Relaxed structures: P63/mmc Pr(0001) on P63/mmc Nd(0001)

1 cell of Pr(0001) on 1 of Nd(0001), with [1-210] along [11-20]; the film is strained by −1.0% and −1.0% in the plane and +1.3% along its normal. The learned potential PET-MAD placed the film on the substrate, for up to three pairs of terminations. DFT then relaxed up to 6 Å on each side of the interface, with the rest of the substrate held and the rest of the film rigid, and the same atoms of each slab alone.

The interface (Nd4Pr4), relaxed in r2SCAN+rVV10:
8
Lattice="3.6907 0 0 -1.8454 3.1962 0 0 0 33.6" pbc="T T F"
Nd 0.012 2.121 6.702
Nd -1.83 3.185 9.52
Nd 0.037 2.06 12.499
Nd 1.865 2.092 15.468
Pr -0.023 3.164 18.389
Pr 1.821 2.962 21.396
Pr -0.022 1.792 24.454
Pr 1.818 2.855 27.266

The strained slab of P63/mmc Pr(0001) alone (Pr4), relaxed in r2SCAN+rVV10:
4
Lattice="3.6907 0 0 -1.8454 3.1962 0 0 0 22.4" pbc="T T F"
Pr -0.245 2.03 6.756
Pr 1.647 0.938 9.621
Pr -0.191 2.014 12.75
Pr 1.649 3.077 15.561
